Relaxed point defects in ZnBe2Se3 (Cc)

Each is one defect in a periodic cell, named by the atoms that it adds and removes. Nearby atoms may have rearranged, and its site needn't be the most stable one. Unless it was free, the lattice is the bulk crystal's, which may come from another functional.

Al in place of one Be atom (AlBe15Se24Zn8, charge +1), loosely relaxed in r2SCAN:
48
Lattice="-5.3859 5.6612 6.1481 -5.3859 -5.6612 6.1481 7.6481 5.6612 6.1447" pbc="T T T"
Se 0.116 0.973 2.381
Zn -1.1 -1.034 3.097
Se -4.416 0.933 5.336
Se -4.223 -2.688 5.364
Se -0.993 -1.086 5.503
Se -0.967 2.963 5.464
Se -4.242 4.571 5.485
Se 2.261 4.584 5.508
Zn -2.145 0.921 6.184
Be -5.392 2.786 6.164
Be 1.192 2.776 6.213
Be 4.382 4.715 6.163
Be -2.151 4.759 6.196
Se -2.038 -2.978 8.439
Se -5.423 -0.83 8.39
Se -5.291 2.694 8.424
Se -2.214 4.734 8.432
Se 4.284 4.739 8.413
Se 1.236 2.685 8.452
Se -2.054 1.093 8.588
Se 1.185 6.74 8.572
Al -6.447 -2.786 9.243
Be 0.064 0.943 9.241
Be 3.334 2.883 9.249
Zn 0.085 4.68 9.218
Be 3.279 6.568 9.245
Zn -3.114 -0.974 9.251
Be -6.475 0.996 9.261
Be -3.194 2.886 9.251
Be -3.149 6.593 9.269
Se -6.545 0.928 11.498
Se -0.033 0.926 11.49
Se -3.111 2.971 11.499
Se -3.28 6.588 11.504
Se 0.159 8.635 11.505
Se 0.14 4.583 11.639
Zn 2.272 0.968 12.218
Zn -4.247 0.982 12.303
Be -7.506 2.781 12.331
Be -1.004 2.789 12.255
Be -4.258 4.72 12.316
Be 2.257 4.724 12.26
Zn -0.976 6.641 12.296
Se -1.009 2.695 14.538
Se -4.37 4.737 14.56
Se -0.925 6.751 14.718
Be -5.316 2.879 15.399
Zn -2.099 4.743 15.37

Al in place of one Be atom (AlBe15Se24Zn8, charge -1), loosely relaxed in r2SCAN:
48
Lattice="-5.3859 5.6612 6.1481 -5.3859 -5.6612 6.1481 7.6481 5.6612 6.1447" pbc="T T T"
Se 0.064 1.1 2.466
Zn -1.029 -0.998 3.055
Be -1.178 2.794 3.27
Se -4.442 1.14 5.136
Se -4.131 -2.81 5.282
Se 2.277 4.542 5.333
Se -0.943 -1.143 5.468
Se -1.038 2.814 5.493
Se -4.239 4.621 5.521
Be 1.139 2.827 6.143
Be 4.31 4.716 6.121
Zn -5.381 -4.682 6.206
Be -2.104 4.651 6.186
Al -4.839 -0.832 6.449
Zn -2.356 0.639 6.386
Zn -3.194 -0.858 8.336
Se -2.005 -2.998 8.443
Se -5.278 2.642 8.424
Se 1.253 2.735 8.424
Se 4.312 4.746 8.389
Se -2.229 4.765 8.441
Se 1.16 6.747 8.485
Se -5.721 -0.979 8.703
Se -1.943 1.224 8.742
Be 3.265 6.63 9.079
Be 3.337 2.89 9.166
Zn 0.077 4.703 9.248
Be -6.528 0.957 9.311
Be 0.138 1.005 9.288
Be -3.163 2.931 9.299
Be -3.19 6.623 9.268
Se -6.503 0.87 11.527
Se 0.014 0.934 11.524
Se -3.07 3 11.548
Se -3.251 6.594 11.509
Se 0.155 8.657 11.492
Se 0.263 4.581 11.66
Zn -4.159 0.893 12.203
Be -7.413 2.699 12.336
Be -0.934 2.823 12.303
Be -4.239 4.736 12.323
Zn -0.931 6.606 12.253
Be 2.241 8.513 12.299
Se -0.94 2.702 14.551
Se -4.34 4.765 14.578
Se -0.942 6.757 14.678
Be -5.305 2.891 15.376
Zn -2.047 4.702 15.385

Al in place of one Be atom (AlBe15Se24Zn8, charge -3), loosely relaxed in r2SCAN:
48
Lattice="-5.3859 5.6612 6.1481 -5.3859 -5.6612 6.1481 7.6481 5.6612 6.1447" pbc="T T T"
Se 0.1 1.12 2.412
Zn -1.014 -0.94 3.109
Al -1.481 2.854 3.477
Zn -2.194 1.098 4.986
Se -4.629 0.9 5.33
Se -4.217 -2.685 5.397
Se 2.079 0.958 5.387
Se -1.013 -1.065 5.532
Se 2.346 4.643 5.48
Se -4.32 4.573 5.602
Se -0.701 3.152 5.84
Be -2.131 4.745 6.225
Be 4.419 4.749 6.159
Be 1.325 2.877 6.352
Se -5.405 -0.939 8.42
Se -2.031 1.13 8.42
Se -5.34 2.674 8.416
Se 4.321 4.707 8.429
Se -2.04 -2.946 8.454
Se -2.274 4.776 8.49
Se 1.087 6.685 8.534
Se 1.329 2.68 8.557
Zn -3.098 -0.853 9.149
Be 0.037 0.867 9.142
Be -6.477 0.891 9.217
Be -3.213 2.827 9.152
Zn 0.024 4.633 9.216
Be 3.236 6.571 9.177
Be 3.406 2.857 9.295
Be -3.207 6.648 9.278
Se -0.012 0.905 11.398
Se -3.236 2.974 11.369
Se -6.596 0.954 11.482
Se 0.114 8.628 11.482
Se 0.082 4.521 11.642
Be -1.16 2.699 12.084
Zn -4.291 0.974 12.272
Zn 2.24 0.989 12.296
Be -7.49 2.814 12.342
Be 2.207 4.701 12.344
Zn -1.003 6.6 12.27
Be 2.186 8.428 12.323
Be -4.31 4.721 12.369
Se -1.281 2.534 14.183
Se -4.279 4.72 14.574
Se -0.935 6.727 14.69
Be -5.304 2.929 15.341
Zn -0.93 4.509 15.747

Al in place of one Be atom (AlBe15Se24Zn8, charge -2, atomic moments summing to 0.4 μB), loosely relaxed in r2SCAN:
48
Lattice="-5.3859 5.6612 6.1481 -5.3859 -5.6612 6.1481 7.6481 5.6612 6.1447" pbc="T T T"
Se 0.114 1.078 2.397
Zn -1.02 -0.945 3.145
Al -1.466 2.769 3.496
Zn -2.154 1.082 5.085
Se -4.195 -2.689 5.422
Se -4.589 0.868 5.366
Se -4.189 4.513 5.49
Se 2.369 4.649 5.503
Se -0.981 -1.083 5.566
Se -0.683 3.168 5.845
Zn -5.319 -4.738 6.128
Be -5.435 -0.981 6.243
Be -5.402 2.752 6.183
Be -2.062 4.768 6.25
Be 4.439 4.759 6.179
Be 1.348 2.887 6.361
Se -2.033 1.118 8.447
Se -5.327 2.682 8.425
Se 4.325 4.717 8.444
Se -2.034 -2.944 8.48
Se -5.47 -0.978 8.479
Se -2.272 4.777 8.488
Se 1.337 2.689 8.572
Se 1.122 6.698 8.554
Zn -3.134 -0.866 9.183
Be -6.444 0.896 9.243
Be 0.018 0.942 9.206
Be -3.197 2.828 9.176
Zn 0.028 4.643 9.219
Be 3.251 6.563 9.237
Be 3.411 2.862 9.322
Be -3.197 6.643 9.293
Se -3.178 2.978 11.409
Se 0.027 0.921 11.455
Se -6.565 0.96 11.494
Se 0.161 8.647 11.511
Se -3.268 6.625 11.553
Se 0.108 4.54 11.651
Be -1.101 2.74 12.134
Zn -4.267 0.981 12.284
Be -4.272 4.728 12.325
Zn -0.959 6.623 12.293
Be -7.475 2.804 12.367
Se -1.194 2.605 14.296
Se -4.335 4.73 14.579
Se -0.903 6.713 14.727
Be -5.321 2.878 15.396
Zn -1.988 4.626 15.354

Al in place of one Be atom (AlBe15Se24Zn8, atomic moments summing to 0.4 μB), loosely relaxed in r2SCAN:
48
Lattice="-5.3859 5.6612 6.1481 -5.3859 -5.6612 6.1481 7.6481 5.6612 6.1447" pbc="T T T"
Se 0.014 1.16 2.463
Zn -1.055 -0.948 3.084
Se -4.397 0.949 5.29
Se -4.202 -2.702 5.368
Se -0.988 -1.09 5.503
Se -4.24 4.583 5.492
Se 2.285 4.565 5.507
Se -0.885 2.945 5.611
Zn -5.375 -4.683 6.168
Zn -2.134 0.927 6.187
Be -5.381 2.794 6.154
Be -2.132 4.727 6.193
Be 4.397 4.706 6.167
Be 1.229 2.758 6.28
Se -5.33 -0.79 8.333
Se -2.029 -2.983 8.44
Se -5.313 2.724 8.412
Se 4.307 4.706 8.416
Se -2.266 4.764 8.438
Se 1.27 2.679 8.507
Se -2.034 1.11 8.593
Se 1.137 6.695 8.561
Zn -3.085 -0.965 9.237
Be 0.087 0.927 9.236
Be -6.45 0.958 9.236
Be -3.221 2.895 9.219
Zn 0.025 4.652 9.227
Be 3.238 6.527 9.184
Be 3.372 2.85 9.264
Be -3.229 6.634 9.271
Al -6.681 -2.498 9.371
Se -6.533 0.911 11.486
Se -0.006 0.901 11.473
Se -3.15 2.967 11.455
Se -3.269 6.585 11.514
Se 0.166 8.622 11.495
Se 0.15 4.555 11.646
Be -1.049 2.742 12.189
Be 2.302 4.735 12.243
Zn -4.239 0.961 12.289
Be -7.49 2.769 12.326
Be -4.261 4.718 12.322
Zn -0.963 6.621 12.285
Se -1.137 2.592 14.392
Se -4.339 4.722 14.566
Se -0.906 6.719 14.705
Be -5.313 2.867 15.389
Zn -2.007 4.66 15.362

Al in place of one Be atom (AlBe15Se24Zn8, charge +1), relaxed in HSE06:
48
Lattice="-5.3859 5.6612 6.1481 -5.3859 -5.6612 6.1481 7.6481 5.6612 6.1447" pbc="T T T"
Se 0.074 1.09 2.425
Zn -1.061 -0.976 3.07
Be -1.087 2.833 3.118
Se -4.172 -2.798 5.299
Se -4.356 1.043 5.283
Se -0.969 2.99 5.354
Se -0.988 -1.104 5.494
Se -4.248 4.576 5.48
Se 2.275 4.562 5.508
Al -5.39 -0.934 6.151
Zn -2.046 0.975 6.163
Be -5.404 2.835 6.178
Be 1.133 2.776 6.154
Be -2.147 4.72 6.159
Be 4.38 4.718 6.157
Se -2.024 -2.991 8.426
Se -5.292 2.689 8.418
Se 1.223 2.673 8.409
Se -2.253 4.733 8.394
Se 4.286 4.731 8.4
Se -5.487 -0.925 8.541
Se -2.051 1.097 8.574
Se 1.211 6.757 8.558
Zn 0.065 4.687 9.12
Zn -3.111 -0.983 9.246
Be 0.061 0.939 9.227
Be -3.192 2.882 9.237
Be 3.329 2.865 9.164
Be -3.2 6.601 9.231
Be 3.325 6.611 9.161
Be -6.475 0.997 9.26
Se -6.547 0.918 11.49
Se -0.051 0.922 11.47
Se -3.117 2.978 11.488
Se -3.317 6.586 11.47
Se 0.166 8.655 11.486
Se 0.007 4.575 11.578
Zn 2.225 0.92 12.308
Zn -4.24 0.97 12.278
Be -1.038 2.738 12.303
Be -7.454 2.761 12.337
Be -4.266 4.716 12.308
Zn -1.033 6.702 12.28
Se -0.901 2.691 14.545
Se -4.369 4.735 14.548
Se -0.915 6.74 14.696
Zn -2.071 4.683 15.345
Be -5.307 2.882 15.379

Al in place of one Be atom (AlBe15Se24Zn8, atomic moments summing to 0.4 μB), relaxed in HSE06:
48
Lattice="-5.3859 5.6612 6.1481 -5.3859 -5.6612 6.1481 7.6481 5.6612 6.1447" pbc="T T T"
Se 0.066 1.106 2.446
Zn -1.052 -0.983 3.071
Be -1.146 2.816 3.2
Se -4.138 -2.837 5.246
Se -4.369 1.097 5.207
Se -0.967 2.937 5.422
Se 2.281 4.563 5.41
Se -0.978 -1.103 5.498
Se -4.224 4.596 5.505
Be 1.166 2.788 6.138
Be 4.358 4.711 6.129
Zn -5.404 -4.716 6.172
Zn -2.132 0.917 6.216
Be -5.383 2.839 6.163
Be -2.117 4.704 6.189
Al -4.987 -0.91 6.378
Se -2.015 -3.006 8.437
Se -5.287 2.664 8.422
Se 1.232 2.683 8.392
Se -2.226 4.745 8.431
Se 4.291 4.739 8.382
Se 1.19 6.75 8.531
Se -2.032 1.125 8.621
Se -5.652 -0.931 8.687
Zn -3.21 -0.967 9.032
Be 3.324 2.864 9.137
Be 3.299 6.623 9.12
Be 0.078 0.959 9.241
Zn 0.094 4.68 9.222
Be -6.529 1.006 9.316
Be -3.178 2.9 9.255
Be -3.195 6.604 9.251
Se -6.531 0.915 11.531
Se -0.029 0.92 11.482
Se -3.06 3 11.502
Se -3.27 6.571 11.489
Se 0.182 8.658 11.483
Se 0.252 4.572 11.658
Zn -4.196 0.959 12.247
Be -7.461 2.757 12.343
Be -0.945 2.801 12.291
Be -4.252 4.715 12.31
Zn -0.944 6.624 12.25
Se -0.911 2.683 14.536
Se -4.357 4.748 14.558
Se -0.931 6.747 14.676
Be -5.301 2.885 15.375
Zn -2.054 4.686 15.362

Al in place of one Be atom (AlBe15Se24Zn8, charge -1), relaxed in HSE06:
48
Lattice="-5.3859 5.6612 6.1481 -5.3859 -5.6612 6.1481 7.6481 5.6612 6.1447" pbc="T T T"
Se 0.069 1.107 2.48
Zn -1.035 -1 3.063
Be -1.179 2.791 3.276
Se -4.438 1.16 5.125
Se -4.125 -2.818 5.269
Se 2.282 4.531 5.327
Se -0.937 -1.15 5.486
Se -1.036 2.824 5.494
Se -4.227 4.609 5.519
Be 1.139 2.83 6.141
Be 4.306 4.713 6.12
Zn -5.383 -4.688 6.21
Be -2.105 4.651 6.191
Al -4.837 -0.827 6.449
Zn -2.345 0.66 6.38
Se -1.996 -3.007 8.441
Zn -3.179 -0.86 8.363
Se -5.269 2.636 8.421
Se 1.259 2.722 8.416
Se 4.299 4.746 8.382
Se -2.242 4.766 8.439
Se 1.165 6.755 8.49
Se -5.722 -0.981 8.727
Se -1.933 1.231 8.74
Be 3.266 6.633 9.075
Be 3.337 2.889 9.159
Be -6.526 0.96 9.312
Be 0.14 1.007 9.292
Be -3.158 2.929 9.294
Zn 0.077 4.695 9.251
Be -3.19 6.626 9.271
Se -6.519 0.869 11.522
Se -0.004 0.935 11.524
Se -3.074 3.005 11.539
Se -3.271 6.595 11.507
Se 0.156 8.664 11.49
Se 0.269 4.571 11.665
Zn -4.167 0.891 12.198
Zn -0.939 6.605 12.248
Be -7.416 2.7 12.338
Be -0.942 2.827 12.295
Be -4.236 4.734 12.328
Be 2.24 8.519 12.3
Se -0.931 2.691 14.54
Se -4.358 4.765 14.578
Se -0.935 6.765 14.681
Be -5.303 2.89 15.378
Zn -2.049 4.698 15.372

Al in place of one Be atom (AlBe15Se24Zn8, charge -3), relaxed in HSE06:
48
Lattice="-5.3859 5.6612 6.1481 -5.3859 -5.6612 6.1481 7.6481 5.6612 6.1447" pbc="T T T"
Se 0.088 1.074 2.476
Zn -1.05 -1.015 3.022
Be -1.051 2.869 3.152
Se -4.456 0.94 5.282
Se 2.008 0.919 5.274
Se -3.753 -2.858 5.402
Se -1.068 2.965 5.357
Se -0.965 -1.081 5.471
Se 2.241 4.46 5.465
Se -4.361 4.689 5.52
Zn -2.193 0.939 6.111
Be 1.007 2.71 6.094
Be 4.354 4.669 6.114
Be -2.272 4.703 6.192
Se 1.118 2.508 8.262
Se -5.336 2.645 8.349
Se -1.967 -3.043 8.443
Se -5.516 -0.956 8.397
Se -2.2 4.69 8.384
Se 4.286 4.782 8.381
Se -2.141 1.047 8.523
Se 1.258 6.74 8.499
Be -0.018 0.855 9.143
Zn -3.206 -1.036 9.17
Be -6.496 0.912 9.199
Be -3.255 2.92 9.196
Be -3.165 6.485 9.183
Be 3.365 6.685 9.181
Be 0.116 8.489 9.231
Be 3.061 3.298 9.559
Zn 1.112 4.557 9.608
Se -0.184 0.806 11.353
Se -3.214 2.951 11.384
Se -6.464 0.798 11.463
Se -0.442 4.709 11.512
Se 0.165 8.613 11.472
Al 1.959 4.22 11.945
Zn -4.167 0.934 12.206
Be -4.26 4.664 12.23
Be 2.293 8.481 12.245
Be -7.183 2.665 12.359
Zn -1.152 6.789 12.417
Zn 1.927 1.661 12.456
Be -0.053 2.802 12.47
Se -4.343 4.669 14.503
Se -0.821 2.735 14.572
Se -0.964 6.83 14.784
Zn -2.029 4.735 15.397

Al in place of one Be atom (AlBe15Se24Zn8, charge -2, atomic moments summing to 0.3 μB), relaxed in HSE06:
48
Lattice="-5.3859 5.6612 6.1481 -5.3859 -5.6612 6.1481 7.6481 5.6612 6.1447" pbc="T T T"
Se 0.08 1.105 2.495
Zn -1.038 -1.012 3.037
Be -1.165 2.8 3.279
Se -4.469 1.184 5.109
Se -4.109 -2.822 5.257
Se 2.281 4.524 5.356
Se -0.936 -1.155 5.477
Se -1.045 2.825 5.504
Se -4.223 4.633 5.529
Be 4.317 4.714 6.122
Zn -5.403 -4.66 6.229
Be 1.116 2.827 6.164
Be -2.104 4.657 6.188
Al -4.859 -0.829 6.436
Zn -2.372 0.656 6.358
Zn -3.18 -0.874 8.333
Se -5.261 2.624 8.429
Se 1.259 2.722 8.434
Se -2.257 4.756 8.444
Se 4.294 4.753 8.383
Se -1.994 -3.021 8.45
Se 1.18 6.762 8.489
Se -1.938 1.214 8.742
Se -5.696 -0.979 8.754
Be 3.265 6.654 9.074
Be 3.35 2.88 9.153
Zn 0.064 4.722 9.249
Be -6.535 0.959 9.307
Be 0.132 1.001 9.287
Be -3.165 2.917 9.295
Be -3.182 6.615 9.293
Se -6.518 0.872 11.522
Se -0.009 0.928 11.52
Se -3.06 3.01 11.545
Se -3.298 6.591 11.526
Se 0.168 8.679 11.501
Se 0.298 4.562 11.665
Zn -4.167 0.895 12.198
Zn -0.935 6.596 12.167
Be -7.415 2.702 12.329
Be -0.899 2.825 12.297
Be -4.256 4.733 12.339
Be 2.231 8.547 12.306
Se -0.902 2.694 14.535
Se -4.364 4.759 14.586
Se -0.933 6.754 14.642
Be -5.305 2.878 15.393
Zn -2.048 4.689 15.373

In in place of one Zn atom (Be16InSe24Zn7, charge +1), relaxed in r2SCAN:
48
Lattice="-5.3859 5.6612 6.1481 -5.3859 -5.6612 6.1481 7.6481 5.6612 6.1447" pbc="T T T"
Se 0.078 1.075 2.531
Zn -1.069 -1.035 3.087
Se -4.165 -2.572 5.305
Se -4.405 0.934 5.319
Se -0.953 2.975 5.348
Se -4.18 4.474 5.425
Se -0.973 -1.06 5.491
Se 2.261 4.589 5.476
In -5.361 -4.686 6.125
Zn -2.115 0.986 6.132
Be 1.152 2.79 6.15
Be 4.359 4.684 6.149
Be -5.399 2.748 6.167
Be -2.071 4.724 6.169
Se -2.026 -2.957 8.422
Se -5.472 -0.911 8.408
Se -5.281 2.686 8.412
Se 1.227 2.709 8.409
Se -2.209 4.748 8.404
Se 4.308 4.754 8.387
Se -2.062 1.092 8.542
Se 1.209 6.758 8.551
Be -6.453 -2.734 9.247
Zn -3.174 -0.961 9.212
Be -6.449 0.953 9.235
Be 0.057 0.958 9.159
Be -3.174 2.892 9.225
Be 3.336 2.898 9.169
Zn 0.09 4.711 9.203
Be 3.317 6.617 9.211
Be -3.139 6.612 9.254
Se -0.131 0.935 11.424
Se -6.532 0.937 11.482
Se -3.102 2.984 11.482
Se -3.263 6.596 11.489
Se 0.167 8.639 11.486
Se 0.145 4.594 11.622
Zn -4.232 0.986 12.286
Be -7.442 2.8 12.327
Be -1.016 2.834 12.301
Be -4.242 4.731 12.295
Be 2.238 4.771 12.314
Zn -0.973 6.645 12.286
Se -0.888 2.69 14.547
Se -4.344 4.746 14.545
Se -0.916 6.755 14.705
Zn -2.04 4.688 15.276
Be -5.302 2.888 15.373

In in place of one Zn atom (Be16InSe24Zn7, charge -1), loosely relaxed in r2SCAN:
48
Lattice="-5.3859 5.6612 6.1481 -5.3859 -5.6612 6.1481 7.6481 5.6612 6.1447" pbc="T T T"
Se 0.106 1.096 2.211
Zn -1.003 -0.887 3.015
Se -4.498 0.92 5.326
Se -0.88 2.901 5.324
Se -4.004 -2.408 5.39
Se -0.927 -0.998 5.459
Se 2.202 4.548 5.501
Se -4.005 4.271 5.578
Zn -2.192 0.995 6.094
Be -5.377 -0.916 6.199
Be -5.363 2.737 6.218
Be 1.162 2.731 6.17
Be -1.995 4.628 6.209
Be 4.286 4.714 6.184
Se -2 -2.935 8.438
Se -5.48 -0.911 8.436
Se -2.176 4.731 8.443
Se 4.302 4.759 8.408
Se -2.096 1.1 8.511
Se -5.306 2.691 8.464
Se 1.236 2.692 8.457
Se 1.2 6.756 8.562
Be -6.396 -2.838 9.182
Zn -3.182 -0.957 9.226
Be -3.197 2.894 9.245
Zn 0.108 4.69 9.242
Be -3.22 6.625 9.165
Be 3.309 6.62 9.224
Be -6.45 0.948 9.274
Be 0.011 0.955 9.271
Be 3.38 2.918 9.293
In 2.28 0.93 11.364
Se -6.545 0.922 11.522
Se -0.421 0.943 11.495
Se -3.163 3.024 11.51
Se -3.222 6.598 11.454
Se 0.179 8.687 11.519
Se 0.15 4.554 11.664
Zn -4.244 0.984 12.285
Be -7.399 2.862 12.338
Be -4.246 4.789 12.303
Zn -0.933 6.654 12.285
Be -1.097 2.817 12.356
Se -0.915 2.711 14.589
Se -4.347 4.753 14.57
Se -0.898 6.756 14.716
Be -5.295 2.902 15.404
Zn -2.052 4.712 15.474

In in place of one Zn atom (Be16InSe24Zn7, atomic moments summing to 0.6 μB), loosely relaxed in r2SCAN:
48
Lattice="-5.3859 5.6612 6.1481 -5.3859 -5.6612 6.1481 7.6481 5.6612 6.1447" pbc="T T T"
Se 0.103 1.089 2.384
Zn -1.044 -0.948 3.065
Se -4.052 -2.457 5.323
Se -4.452 0.93 5.317
Se -0.911 2.943 5.34
Se -0.937 -1.027 5.486
Se -4.078 4.355 5.472
Se 2.22 4.56 5.486
Zn -2.151 0.994 6.1
Be 4.313 4.699 6.143
Be -5.39 -0.903 6.172
Be -5.382 2.747 6.183
Be 1.16 2.753 6.174
Be -2.036 4.679 6.182
Se -2.013 -2.946 8.43
Se -5.478 -0.913 8.415
Se -5.304 2.701 8.434
Se 1.24 2.687 8.449
Se -2.197 4.741 8.418
Se 4.31 4.763 8.377
Se -2.095 1.098 8.512
Se 1.198 6.755 8.554
Be -6.418 -2.786 9.221
Zn -3.182 -0.96 9.217
Be -6.456 0.952 9.247
Be 0.008 0.956 9.207
Be -3.195 2.897 9.23
Be 3.368 2.925 9.23
Zn 0.096 4.692 9.22
Be -3.172 6.618 9.223
Be 3.309 6.616 9.209
Se -0.317 0.931 11.426
Se -6.539 0.932 11.494
Se -3.142 3.003 11.493
Se -3.233 6.597 11.481
Se 0.173 8.658 11.499
Se 0.148 4.572 11.639
In 2.282 0.971 11.993
Zn -4.243 0.979 12.281
Be -7.415 2.835 12.329
Be -1.063 2.816 12.304
Be -4.232 4.764 12.312
Zn -0.949 6.648 12.296
Se -0.888 2.679 14.546
Se -4.328 4.762 14.576
Se -0.926 6.751 14.727
Be -5.297 2.899 15.387
Zn -2.022 4.67 15.362

In in place of one Zn atom (Be16InSe24Zn7, charge +1), relaxed in HSE06:
48
Lattice="-5.3859 5.6612 6.1481 -5.3859 -5.6612 6.1481 7.6481 5.6612 6.1447" pbc="T T T"
Se 0.082 1.089 2.529
Zn -1.075 -1.029 3.084
Se -4.165 -2.571 5.307
Se -4.416 0.931 5.32
Se -0.947 2.99 5.343
Se -4.181 4.472 5.435
Se -0.971 -1.074 5.498
Se 2.269 4.579 5.481
In -5.359 -4.684 6.126
Zn -2.112 0.993 6.129
Be 1.153 2.789 6.148
Be -5.398 2.747 6.17
Be -2.076 4.725 6.168
Be 4.361 4.685 6.153
Se -2.017 -2.972 8.419
Se -5.481 -0.908 8.406
Se -5.276 2.679 8.413
Se 1.234 2.693 8.404
Se -2.22 4.747 8.399
Se 4.292 4.753 8.387
Se -2.052 1.104 8.55
Se 1.215 6.768 8.556
Be -6.453 -2.731 9.246
Zn -3.17 -0.966 9.204
Be -6.45 0.954 9.235
Be 0.06 0.956 9.166
Be -3.172 2.894 9.227
Be 3.334 2.897 9.173
Zn 0.091 4.702 9.196
Be 3.314 6.617 9.216
Be -3.142 6.61 9.251
Se -0.13 0.933 11.428
Se -6.543 0.935 11.479
Se -3.092 2.997 11.48
Se -3.278 6.595 11.482
Se 0.174 8.652 11.482
Se 0.149 4.584 11.627
Zn -4.233 0.992 12.28
Be -7.445 2.793 12.328
Be -1.011 2.83 12.304
Be -4.245 4.73 12.295
Be 2.236 4.767 12.316
Zn -0.977 6.653 12.28
Se -0.884 2.678 14.548
Se -4.354 4.746 14.54
Se -0.909 6.767 14.709
Zn -2.041 4.69 15.276
Be -5.3 2.89 15.374

In in place of one Zn atom (Be16InSe24Zn7, atomic moments summing to 0.6 μB), relaxed in HSE06:
48
Lattice="-5.3859 5.6612 6.1481 -5.3859 -5.6612 6.1481 7.6481 5.6612 6.1447" pbc="T T T"
Se 0.103 1.097 2.396
Zn -1.049 -0.964 3.058
Se -4.049 -2.451 5.319
Se -4.468 0.922 5.31
Se -0.908 2.944 5.338
Se -0.938 -1.043 5.489
Se -4.071 4.336 5.476
Se 2.223 4.548 5.488
Zn -2.16 0.99 6.102
Be -5.395 -0.908 6.174
Be -5.385 2.736 6.182
Be 1.158 2.749 6.173
Be -2.036 4.672 6.183
Be 4.307 4.696 6.151
Se -2.009 -2.962 8.429
Se -5.491 -0.916 8.412
Se -5.297 2.681 8.429
Se 1.239 2.673 8.446
Se -2.208 4.736 8.416
Se 4.291 4.757 8.383
Se -2.084 1.108 8.524
Se 1.202 6.765 8.557
Be -6.425 -2.783 9.223
Zn -3.183 -0.964 9.209
Be 0.011 0.951 9.215
Be -3.195 2.895 9.231
Be 3.36 2.917 9.231
Zn 0.097 4.688 9.221
Be -3.173 6.614 9.225
Be 3.305 6.613 9.21
Be -6.457 0.947 9.251
Se -0.326 0.927 11.432
Se -6.55 0.928 11.494
Se -3.138 3.015 11.489
Se -3.246 6.594 11.478
Se 0.172 8.666 11.499
Se 0.149 4.553 11.649
In 2.283 0.964 11.986
Zn -4.241 0.986 12.275
Be -7.418 2.827 12.331
Be -1.068 2.809 12.312
Be -4.238 4.761 12.312
Zn -0.949 6.644 12.297
Se -0.893 2.673 14.553
Se -4.35 4.755 14.571
Se -0.917 6.761 14.733
Be -5.3 2.896 15.391
Zn -2.036 4.677 15.357

In in place of one Zn atom (Be16InSe24Zn7, charge -1), relaxed in HSE06:
48
Lattice="-5.3859 5.6612 6.1481 -5.3859 -5.6612 6.1481 7.6481 5.6612 6.1447" pbc="T T T"
Se 0.112 1.111 2.191
Zn -1.004 -0.874 3.009
Se -4.503 0.917 5.321
Se -0.875 2.913 5.323
Se -3.996 -2.394 5.386
Se -0.922 -1.016 5.466
Se 2.21 4.539 5.499
Se -3.998 4.256 5.578
Zn -2.184 0.994 6.1
Be -5.379 -0.914 6.2
Be -5.361 2.73 6.217
Be 1.162 2.734 6.171
Be -1.996 4.627 6.213
Be 4.285 4.71 6.188
Se -1.999 -2.952 8.439
Se -5.493 -0.914 8.432
Se -2.188 4.735 8.442
Se 4.291 4.764 8.409
Se -2.083 1.114 8.525
Se -5.303 2.688 8.462
Se 1.243 2.674 8.455
Se 1.202 6.767 8.567
Be -6.389 -2.842 9.183
Zn -3.184 -0.958 9.215
Be -3.197 2.898 9.243
Zn 0.109 4.683 9.247
Be -3.231 6.624 9.172
Be 3.305 6.623 9.224
Be -6.45 0.949 9.271
Be 0.012 0.953 9.281
Be 3.382 2.924 9.292
In 2.278 0.93 11.354
Se -6.555 0.92 11.515
Se -0.436 0.943 11.501
Se -3.157 3.034 11.502
Se -3.234 6.6 11.457
Se 0.185 8.698 11.513
Se 0.153 4.544 11.675
Zn -4.241 0.99 12.279
Be -7.397 2.855 12.342
Be -4.245 4.786 12.306
Zn -0.932 6.657 12.285
Be -1.1 2.818 12.362
Se -0.903 2.697 14.59
Se -4.358 4.758 14.569
Se -0.895 6.767 14.728
Be -5.297 2.907 15.401
Zn -2.053 4.707 15.464

Ga in place of one Zn atom (Be16GaSe24Zn7, charge +1), loosely relaxed in r2SCAN:
48
Lattice="-5.3859 5.6612 6.1481 -5.3859 -5.6612 6.1481 7.6481 5.6612 6.1447" pbc="T T T"
Se 0.066 1.07 2.395
Zn -1.069 -1.025 3.07
Se -4.405 0.928 5.336
Se -0.978 2.971 5.34
Se -4.248 -2.715 5.359
Se -0.998 -1.087 5.48
Se -4.266 4.602 5.475
Se 2.279 4.58 5.482
Zn -2.105 0.973 6.146
Be 1.14 2.785 6.146
Ga -5.379 -4.691 6.156
Be -5.406 2.764 6.179
Be -2.107 4.737 6.157
Be 4.382 4.686 6.174
Se -2.034 -2.971 8.421
Se -5.472 -0.931 8.409
Se -5.284 2.678 8.423
Se 1.218 2.696 8.409
Se -2.207 4.722 8.394
Se 4.292 4.724 8.417
Se -2.039 1.081 8.566
Se 1.209 6.743 8.557
Be -6.464 -2.755 9.232
Zn -3.17 -0.973 9.214
Be -6.451 0.936 9.229
Be 0.083 0.94 9.189
Be -3.172 2.874 9.237
Be 3.315 2.858 9.197
Zn 0.086 4.692 9.212
Be -3.159 6.589 9.21
Be 3.317 6.603 9.228
Se -6.527 0.929 11.478
Se 0.008 0.926 11.484
Se -3.089 2.968 11.495
Se -3.304 6.585 11.452
Se 0.159 8.629 11.497
Se 0.135 4.587 11.633
Zn -4.225 0.971 12.289
Be -7.476 2.766 12.325
Be -0.994 2.813 12.321
Be -4.259 4.713 12.292
Be 2.231 4.743 12.319
Zn -1.012 6.638 12.267
Se -4.354 4.724 14.545
Se -0.912 2.699 14.573
Se -0.917 6.746 14.692
Zn -2.063 4.707 15.306
Be -5.311 2.869 15.381
